Tetragonal FrNa2AsS4 from first principles

The starting structure is a guess, made by putting other elements into another crystal's structure, with its cell estimated from like compounds, by learned potentials and a fit to DFT's volumes.

Method
r2SCAN: meta-GGA DFT (our DFT code), gave the structure
HSE06: hybrid DFT (our DFT code), at the r2SCAN geometry
PBEsol: plane-wave DFT (our DFT code), relaxed for itself
LDA+SOC: plane-wave DFT (VASP), at the r2SCAN geometry

Computing times, on virtual CPUs of a shared AMD EPYC server
Method | k-points | One run
r2SCAN (our DFT code) | 5×5×5 | 46 s on 1 CPU
PBEsol (our DFT code) | 5×5×5 | 29 s on 1 CPU
LDA+SOC (VASP) | 5×5×5 | not given
SCAN (VASP) | 5×5×5 | not given
r2SCANh (VASP) | 3×3×3 | not given
HSE06 (our DFT code) | 3×3×3 | 57 s on 1 CPU
One run is the wall time to compute the 8-atom cell from scratch, at fixed geometry with those k-points, plus any analysis of its bands, orbitals and charges, which differs between methods.

The formation energy's elemental references include the S8 molecule.

Structure
{"space_group": "I-42m (No. 121)", "abc_angstrom": [7.238, 7.238, 8.912], "angles": [90, 90, 90], "sites": [["Na", "4d", 0, 0.5, 0.25], ["S", "8i", 0.175, 0.175, 0.3614], ["As", "2b", 0, 0, 0.5], ["Fr", "2a", 0, 0, 0]]}

Fr has 8 S at 3.55 to 3.69 Å; Na has 4 S at 2.85 Å; As has 4 S at 2.18 Å.

Properties
Property | r2SCAN | HSE06 | PBEsol | LDA+SOC
Band gap (eV) | 2.44 | 3.26 | 1.97 | 1.95
Formation energy (eV/atom) | −0.963 | n/a | −0.795 | n/a
Volume per atom (Å³) | 29.18 | n/a | 28.37 | n/a
Mean static permittivity | 6.8 | n/a | 7.5 | n/a
Bulk modulus (GPa) | n/a | n/a | 23 | n/a
Harmonic-mean electron mass (m_e) | 0.904 | n/a | 0.848 | 0.874

In r2SCAN the gap is indirect; the valence edge is mainly S p; the conduction edge is mainly S p and As s. MN12-L in the program VASP has no result, as it failed a test of convergence.

Stability
At 0 K, r2SCAN finds no imaginary vibration at the zone centre.